Relaxed structures: amorphous Hf52La25Si23 oxynitride with 46% N

A learned potential made each cell by melting and quenching, and DFT then relaxed it at 0 K.

A cell of the glass, with its volume free (Hf21La10N28O33Si9), relaxed in r2SCAN+rVV10:
101
Lattice="11.1639 0 0 0 11.1639 0 0 0 11.1639" pbc="T T T"
N 1.788 8.116 0.17
O 4.788 11.065 0.191
N 7.482 0.354 0.344
Hf 6.794 4.042 0.342
N 1.694 0.189 0.6
Si 5.925 1.061 0.557
Hf 9.176 1.624 0.634
Hf 9.65 4.826 0.594
O 10.209 10.817 0.727
O 7.321 8.61 0.813
O 0.244 5.964 0.954
La 1.89 4.134 1.111
O 7.89 5.625 1.195
N 10.775 2.878 1.378
N 3.364 6.363 1.538
Si 2.465 7.809 1.712
Hf 8.493 9.9 1.708
N 7.874 2.969 1.777
O 3.363 9.175 1.931
O 5.718 4.678 2.081
La 5.807 7.339 2.051
N 5.595 1.514 2.179
O 9.819 8.448 2.315
La 0.563 0.46 2.595
O 9.248 0.642 2.634
Hf 10.824 6.86 2.794
N 9.837 4.93 2.918
Si 10.229 3.167 2.984
O 1.523 7.643 3.052
La 4.137 10.962 3.127
Hf 4.858 3.218 3.189
N 7.01 10.252 3.179
Hf 7.48 1.393 3.28
N 3.027 2.084 3.26
Hf 7.718 4.576 3.267
O 1.574 4.896 3.386
O 7.295 6.541 3.826
N 8.924 2.883 4.111
Hf 2.986 6.204 4.081
O 4.459 7.58 4.115
N 0.223 2.797 4.175
O 1.847 10.44 4.304
N 6.369 3.066 4.52
Hf 2.131 3.25 4.587
N 3.992 4.5 4.699
O 10.532 6.695 4.79
Si 6.87 10.255 4.848
Hf 10.284 4.604 5.099
O 5.213 10.339 5.211
N 7.54 0.552 5.465
Hf 7.972 6.88 5.737
N 8.346 4.806 5.77
O 2.12 6.505 5.842
O 7.302 8.929 5.761
Si 1.562 10.171 5.85
Hf 8.104 2.507 6.02
Hf 5.647 4.343 6.145
O 0.048 9.622 6.19
La 4.677 8.124 6.368
O 1.911 2.807 6.602
Hf 0.319 7.394 6.679
O 2.348 8.922 6.71
N 2.424 0.139 6.837
O 11.074 5.227 6.818
N 6.286 6.215 6.889
La 5.319 0.653 7.099
N 9.429 7.525 7.111
N 6.55 2.849 7.545
O 4.196 4.303 7.477
La 9.104 9.81 7.451
Si 2.146 1.588 7.63
N 9.412 2.569 7.587
La 1.932 4.908 7.991
Si 2.882 10.001 8.004
N 4.542 9.859 8.155
La 9.119 5.19 8.36
O 7.265 0.072 8.456
O 3.468 1.893 8.54
O 0.8 1.428 8.559
Si 5.921 6.415 8.591
O 4.319 6.829 8.631
N 1.061 7.009 8.642
Si 10.588 2.391 8.806
O 6.962 7.554 9.028
Hf 7.744 1.946 9.139
Hf 4.593 3.487 9.266
O 0.023 3.823 9.3
N 1.928 10.07 9.336
O 6.061 5.096 9.619
O 10.354 9.342 9.555
N 9.828 1.255 9.814
La 6.362 9.522 10.052
N 3.182 4.609 10.241
Hf 0.049 7.622 10.211
Hf 0.243 11.017 10.236
O 9.705 6.265 10.284
N 8.528 3.558 10.424
N 5.876 2.353 10.526
Hf 3.31 6.776 10.499
O 4.602 8.211 10.951
Hf 3.022 10.025 11.073

A cell of the glass, with its volume free (Hf21La10N28O33Si9), relaxed in r2SCAN+rVV10:
101
Lattice="11.293 0 0 0 11.293 0 0 0 11.293" pbc="T T T"
Hf 7 0.566 0.215
O 7.359 9.786 0.311
N 11.266 2.267 0.353
La 4.186 5.122 0.474
Hf 9.381 9.581 0.517
O 0.809 7.07 0.613
O 8.898 7.342 0.637
Si 0.391 3.867 0.748
N 0.246 9.677 1.092
N 5.023 11.241 1.114
N 10.413 4.905 1.334
O 9.201 0.1 1.574
O 1.744 4.065 1.634
Hf 11.197 0.68 1.693
O 1.931 0.506 1.773
La 8.832 3.109 1.976
N 3.758 8.897 2.043
N 7.106 1.469 2.099
Si 4.583 10.358 2.43
N 4.534 2.951 2.488
Hf 1.822 9.741 2.452
Hf 8.334 7.315 2.606
O 6.4 6.992 2.665
N 8.935 9.187 2.848
O 3.835 5.954 2.869
La 0.909 5.968 3.026
N 10.975 2.073 3.12
Si 5.979 2.204 3.128
Hf 7.601 11.012 3.144
O 5.86 9.74 3.371
Hf 4.733 7.675 3.51
La 2.296 2.29 3.604
O 1.537 8.176 3.592
O 0.076 10.538 3.622
O 3.513 10.944 3.617
O 9.682 6.57 3.881
N 6.783 3.61 3.977
Hf 4.893 4.456 3.951
Si 9.931 9.828 4.148
N 6.04 0.953 4.327
O 1.406 4.348 4.509
N 8.983 11.242 4.602
Hf 10.696 1.21 4.89
O 5.212 6.16 5.206
Hf 4.902 10.818 5.217
Si 9.379 7.419 5.334
O 4.372 8.719 5.347
N 3.86 3.449 5.4
N 7.716 7.84 5.379
N 10.405 8.75 5.407
N 1.245 0.837 5.595
O 2.394 6.715 5.799
La 1.503 8.931 5.794
La 7.525 2.124 5.924
N 10.024 2.74 6.116
Hf 7.037 6.009 6.13
Hf 2.184 4.775 6.307
O 9.392 6.179 6.402
N 3.859 0.642 6.555
O 6.419 10.789 6.617
Si 4.122 2.359 6.652
Hf 4.147 7.094 6.972
O 7.641 4.35 7.084
Hf 7.087 8.938 7.18
O 9.861 0.288 7.373
O 5.572 2.297 7.436
Hf 1.844 0.717 7.474
Si 10.295 1.885 7.572
O 2.821 2.743 7.643
Hf 9.794 4.601 7.61
N 0.596 4.703 7.64
N 6.212 7.065 7.626
O 3.587 5.402 7.724
O 3.174 8.586 7.899
N 0.984 10.072 7.994
O 8.695 8.768 8.233
Hf 5.181 0.147 8.363
N 0.43 1.867 8.605
N 9.188 2.718 8.572
Hf 10.243 9.979 8.563
O 5.93 9.598 8.842
Si 2.348 9.628 8.921
Hf 1.528 3.579 9.057
N 3.297 11.076 9.162
La 6.91 3.265 9.377
O 9.285 5.591 9.412
N 5.73 1.182 10.014
La 7.083 6.877 10.039
Hf 9.897 1.681 10.223
O 10.7 8.374 10.223
N 9.683 10.947 10.233
O 3.148 3.508 10.379
N 2.2 8.909 10.423
O 0.554 4.636 10.535
O 6.381 4.879 10.887
O 4.985 7.07 10.856
La 4.593 9.236 10.902
Hf 10.455 6.165 10.992
N 8.213 2.261 11.122
Si 0.788 8.57 11.197
La 3.48 1.377 11.282

A cell of the glass, with its volume free (Hf21La10N28O33Si9), relaxed in r2SCAN+rVV10:
101
Lattice="11.2347 0 0 0 11.2347 0 0 0 11.2347" pbc="T T T"
O 4.068 1.971 0.131
O 7.44 0.224 0.227
Hf 0.456 10.987 0.189
La 6.445 2.615 0.272
O 0.124 8.531 0.418
O 6.378 6.546 0.943
O 2.793 7.552 0.92
N 8.76 7.729 0.912
La 3.092 3.916 0.96
Si 8.052 6.206 1.002
O 0.502 5.673 1.212
O 10.319 0.926 1.3
O 4.534 9.395 1.521
La 3.678 0.31 1.965
O 8.062 2.792 1.963
O 1.261 10.417 1.965
N 5.126 4.215 2.079
N 10.489 3.518 2.441
La 7.974 0.118 2.501
O 5.827 1.348 2.517
Si 10.729 1.796 2.63
N 8.146 5.463 2.553
La 10.356 7.686 2.632
Si 0.313 4.869 2.67
Hf 3.259 8.399 2.777
Hf 5.909 5.801 2.924
O 3.31 2.305 3.011
Si 8.73 3.894 3.008
O 1.808 4.33 3
O 0.891 1.3 3.284
O 4.31 6.966 3.562
O 1.383 8.174 3.606
N 10.052 9.724 3.585
O 9.592 1.378 3.655
Hf 5.094 2.873 3.688
Hf 1.002 10.295 3.889
N 11.04 5.744 4.022
N 3.135 10.11 4.051
Hf 1.857 2.716 4.501
N 8.63 3.684 4.713
N 5.91 4.859 4.832
O 5.406 1.593 5.246
N 3.404 3.811 5.247
La 1.977 6.363 5.198
Si 9.649 10.138 5.167
N 8.348 11.223 5.248
O 5.897 9.774 5.399
O 0.027 2.999 5.513
Hf 9.379 1.844 5.627
O 11.112 10.922 5.598
Hf 10.148 4.993 5.746
O 2.342 1.342 5.842
Si 4.599 4.778 5.973
Hf 4.002 9.912 5.978
Hf 6.68 0.357 6.305
O 8.607 6.157 6.385
O 9.494 9.029 6.369
Hf 7.258 4.237 6.491
O 2.375 8.571 6.604
Hf 3.994 2.069 6.765
N 7.561 2.161 6.874
N 3.848 5.99 6.928
N 0.545 5.589 6.952
La 7.345 8.152 6.977
N 5.237 3.767 7.216
N 4.62 0.187 7.358
N 9.226 3.922 7.491
N 4.896 8.828 7.694
N 9.911 1.184 7.781
La 0.174 9.96 7.827
La 0.632 2.539 7.885
Si 8.73 2.392 8.148
Hf 3.361 7.594 8.119
N 7.063 10.549 8.232
O 6.992 5.474 8.285
Si 5.376 10.303 8.44
O 1.604 0.232 8.498
N 3.045 2.711 8.556
Hf 3.885 4.526 8.679
Si 0.637 5.643 8.654
Hf 9.122 5.582 8.874
O 8.082 7.58 9.223
N 10.865 6.994 9.332
N 10.965 4.39 9.412
N 2.23 5.76 9.384
Hf 8.331 0.135 9.699
O 2.234 8.466 9.651
N 8.253 2.222 9.767
Hf 2.827 1.061 9.904
O 4.769 7.436 9.909
O 4.774 10.539 9.934
Hf 6.356 6.173 10.08
N 10.092 10.321 10.058
O 5.077 4.586 10.299
Hf 9.643 8.316 10.447
N 8.241 5.233 10.798
N 1.124 1.686 10.861
Hf 1.262 7.056 10.913
Hf 3.839 8.977 10.905
La 10.162 3.176 11.126
O 2.527 10.603 11.105

A cell of the glass, with its volume free (Hf20La10N28O33Si10), relaxed in r2SCAN+rVV10:
101
Lattice="11.2908 0 0 0 11.2908 0 0 0 11.2908" pbc="T T T"
O 3.8 4.867 0.066
O 4.983 7.713 0.725
Hf 5.501 3.844 0.834
Hf 10.853 4.184 0.8
Si 1.059 11.028 0.847
N 5.5 11.098 0.81
La 2.543 6.447 1.094
N 2.425 9.852 1.062
O 9.166 8.27 1.235
La 8.46 10.49 1.205
N 1.54 1.288 1.345
Hf 6.814 7.209 1.439
N 4.05 2.762 1.742
O 9.913 5.791 1.706
O 9.755 2.896 1.848
Hf 4.683 9.542 1.799
O 7.06 2.947 1.9
N 1.255 4.28 1.99
O 11.28 10.397 2.043
O 5.999 5.463 2.071
O 6.74 9.021 2.229
Hf 2.303 2.523 2.727
La 5.639 1.161 2.83
Si 8.441 2.746 2.806
Hf 1.577 9.168 2.84
N 0.567 7.388 2.854
Hf 9.775 7.441 2.938
O 3.342 8.055 3.037
O 8.412 1.106 3.225
O 7.828 6.818 3.286
Hf 0.938 5.473 3.631
O 4.967 10.293 3.586
N 8.376 3.839 4.134
Hf 6.5 5.319 4.099
O 9.433 9.203 4.136
La 10.627 0.179 4.205
N 3.687 1.607 4.251
N 2.769 5.654 4.263
Si 3.634 7.122 4.428
N 1.774 10.423 4.412
N 1.167 1.732 4.554
O 5.359 3.737 4.589
N 5.286 6.913 4.64
La 6.597 8.885 4.758
Si 2.453 0.623 4.924
O 10.119 6.963 5.104
N 0.25 4.314 5.204
Si 4.75 2.434 5.325
Hf 9.579 4.924 5.368
O 5.998 1.348 5.587
O 2.854 7.91 5.699
Si 9.809 8.56 5.684
O 10.229 1.926 5.82
Si 0.41 2.678 5.767
O 7.635 5.838 5.835
Hf 1.829 9.494 6.379
N 11.033 9.491 6.39
O 8.421 8.599 6.494
N 2.776 0.229 6.609
La 2.606 4.837 6.596
La 8.07 2.01 6.729
O 5.983 10.015 6.674
N 4.067 2.658 6.846
N 1.285 2.744 7.24
N 9.239 4.343 7.336
Si 7.697 5.131 7.291
Hf 5.083 0.327 7.392
O 6.585 3.974 7.375
Si 2.674 1.767 7.516
O 0.83 5.717 7.941
O 9.836 0.44 8.448
N 6.496 1.466 8.377
O 7.519 6.264 8.439
N 1.601 9.211 8.448
O 3.933 4.839 8.509
La 7.104 8.842 8.563
Hf 10.997 9.94 8.729
Hf 5.266 3.141 8.75
N 3.455 1.485 8.992
Hf 10.759 4.509 8.959
O 5.138 7.851 9.006
O 5.331 10.569 9.141
Hf 1.042 7.199 9.249
N 10.415 8.192 9.523
Hf 4.505 6.185 9.823
Si 7.595 5.576 9.977
La 3.461 9.531 9.971
Hf 10.152 1.273 10.187
N 6.167 4.787 10.22
N 9.174 5.059 10.208
N 2.777 7.265 10.243
N 11.236 3.036 10.279
Hf 6.438 0.539 10.363
O 7.666 10.086 10.427
O 5.379 2.355 10.669
N 0.313 5.868 10.724
N 0.133 11.029 10.655
La 2.619 2.594 10.863
O 7.642 6.995 10.871
Hf 9.847 6.929 11.044
O 8.363 1.173 11.07

A cell of the glass, with its volume free (Hf21La10N28O33Si9), relaxed in r2SCAN+rVV10:
101
Lattice="11.1126 0 0 0 11.1126 0 0 0 11.1126" pbc="T T T"
Hf 7.878 1.936 0.285
O 1.663 5.863 0.346
O 3.389 1.385 0.374
O 7.354 3.82 0.415
N 8.215 6.842 0.602
Si 2.418 2.703 0.824
O 7.52 9.81 0.793
N 10.671 4.381 0.919
La 4.478 8.726 1.024
Hf 9.437 8.852 0.997
N 10.966 7.307 1.215
O 2.264 9.198 1.231
O 9.63 1.861 1.432
Si 0.485 5.72 1.514
N 3.387 3.808 1.65
N 1.135 1.978 1.669
Si 10.826 2.918 1.838
N 10.88 10.06 1.83
N 7.152 1.18 2.119
La 4.98 1.804 2.369
O 5.024 10.521 2.531
Hf 7.905 6.707 2.63
Hf 0.913 8.629 2.571
Hf 7.086 10.073 2.844
N 8.673 8.616 2.944
N 6.009 8.086 2.955
N 1.022 5.411 3.095
O 3.851 6.49 3.225
Hf 8.633 1.813 3.349
N 6.462 5.405 3.261
Hf 3.046 4.654 3.416
N 10.424 3.172 3.5
O 9.394 5.695 3.499
Si 5.421 6.695 3.726
Si 10.725 4.847 3.972
La 0.796 0.784 4.069
N 8.744 0.027 4.192
O 4.714 3.454 4.157
N 1.903 9.388 4.338
O 10.829 8.04 4.572
La 4.2 9.718 4.696
O 4.998 0.89 4.887
Hf 9.125 9.278 4.919
N 7.786 2.719 4.951
O 2.325 3.495 5.025
Hf 6.588 4.376 5.016
O 6.938 9.515 5.13
N 5.542 6.544 5.472
Si 0.799 8.868 5.517
N 10.887 4.895 5.67
O 2.412 0.856 5.827
O 10.899 1.663 5.826
Hf 3.958 2.359 5.888
O 10.931 10.201 5.888
La 7.05 0.641 6.163
Hf 9.556 3.118 6.2
O 2.993 5.934 6.215
N 5.178 4.051 6.63
O 8.088 4.819 6.607
Si 4.607 5.644 6.583
Hf 1.529 4.45 6.696
N 8.963 8.671 7.019
N 0.896 8.242 7.139
N 4.016 9.005 7.06
La 6.496 8.131 7.231
La 9.754 6.339 7.274
Hf 1.144 1.399 7.425
N 8.486 1.96 7.598
O 2.685 2.878 7.586
O 4.821 1.369 7.655
Hf 2.774 7.509 7.748
N 0.095 3.292 7.783
Hf 10.523 9.609 7.952
O 6.403 10.378 8.043
O 4.655 6.384 8.069
Hf 4.228 10.559 8.318
La 6.774 3.62 8.481
O 1.674 5.55 8.498
N 10.771 0.486 8.611
N 2.472 0.358 8.878
Si 9.439 1.537 8.945
Hf 3.586 2.104 9.432
O 7.472 5.771 9.419
O 4.82 3.659 9.634
Hf 0.322 4.073 9.622
N 10.365 5.913 9.597
O 7.237 8.384 9.618
O 2.554 7.813 9.694
O 8.632 0.446 10.003
N 9.436 2.99 9.953
O 10.693 8.991 9.99
Hf 6.854 10.453 10.016
O 4.86 9.996 10.17
N 2.048 3.204 10.333
Hf 0.646 7.251 10.276
O 6.225 1.288 10.376
La 3.746 5.389 10.47
Si 7.052 7.001 10.462
Hf 8.916 4.93 10.892
O 5.516 6.885 10.984
La 1.136 11.043 11.031

A cell of the glass, with its volume free (Hf21La10N28O33Si9), relaxed in r2SCAN+rVV10:
101
Lattice="11.2324 0 0 0 11.2324 0 0 0 11.2324" pbc="T T T"
La 0.498 1.28 0.165
O 4.894 3.484 0.223
O 1.231 6.382 0.223
O 10.351 8.063 0.224
Si 4.886 7.213 0.478
Hf 2.611 9.707 0.958
O 9.738 0.599 1.089
N 0.252 3.524 1.144
O 2.588 2.089 1.19
O 8.622 4.49 1.187
Si 0.24 7.278 1.17
La 2.532 4.39 1.283
N 6.109 6.385 1.286
La 6.095 10.295 1.399
La 8.329 7.086 1.461
O 7.046 1.357 1.749
N 3.954 11.079 1.721
O 4.134 8.016 1.786
O 1.157 8.417 1.903
La 6.454 3.888 2.006
O 1.243 11.026 2.033
N 10.528 6.263 2.104
Hf 10.218 4.186 2.498
Hf 8.742 1.009 2.701
Hf 2.721 0.944 2.978
O 6.911 8.6 2.967
O 4.249 5.276 3.082
Hf 5.429 6.931 3.239
O 2.56 2.959 3.536
La 11.163 9.63 3.523
N 9.447 2.579 3.655
N 7.236 5.723 3.738
N 8.887 10.549 3.777
O 9.159 7.993 4.085
Si 7.967 9.18 4.132
O 4.259 0.718 4.364
N 5.619 3.131 4.415
N 10.916 4.72 4.461
O 1.944 10.71 4.534
Hf 3.589 4.191 4.689
Hf 9.179 6.128 4.964
Si 4.875 1.909 5.311
N 4.959 7.731 5.304
Hf 6.691 4.648 5.382
N 2.339 5.741 5.394
Hf 10.285 2.916 5.485
O 0.403 1.297 5.576
Si 0.718 5.369 5.634
N 7.132 9.404 5.561
Si 1.149 11.153 5.924
N 8.57 4.153 6.007
La 4.329 10.128 5.977
O 3.614 2.65 6.143
O 0.018 9.902 6.076
O 4.92 5.093 6.177
Si 6.455 7.978 6.218
N 7.574 6.634 6.306
N 10.841 6.61 6.298
O 5.696 1.001 6.383
Hf 3.673 6.634 6.664
La 8.75 10.758 6.874
N 0.516 4.286 7.046
O 2.203 10.991 7.127
N 9.517 1.931 7.236
Hf 0.213 8.374 7.58
Si 10.78 5.583 7.714
N 2.499 7.944 7.786
N 6.173 8.229 7.893
Hf 8.403 3.547 8.017
N 9.357 8.472 8.218
Hf 2.197 3.354 8.34
Hf 7.837 6.933 8.323
O 4.465 10.485 8.283
Hf 5.419 1.266 8.417
O 3.539 5.294 8.385
O 7.149 11.225 8.382
N 9.319 5.352 8.528
Si 10.393 1.631 8.656
O 0.766 1.97 8.799
N 6.587 2.953 8.778
O 0.408 6.482 8.821
Hf 2.483 9.902 9.003
N 3.818 2.397 9.185
N 0.516 9.47 9.171
N 9.9 0.206 9.37
O 6.61 5.678 9.398
Hf 6.196 9.665 9.409
Hf 5.153 4.323 9.604
Hf 2.348 6.646 9.622
O 9.665 2.812 9.669
O 1.729 4.393 9.945
Hf 9.792 9.45 9.964
N 5.622 0.371 10.451
O 2.723 8.452 10.528
La 7.978 1.095 10.566
La 10.575 4.879 10.671
N 2.468 11.132 10.656
N 7.83 9.675 10.782
O 3.983 6.098 10.874
O 5.325 8.53 10.86
Hf 3.925 1.305 11.087
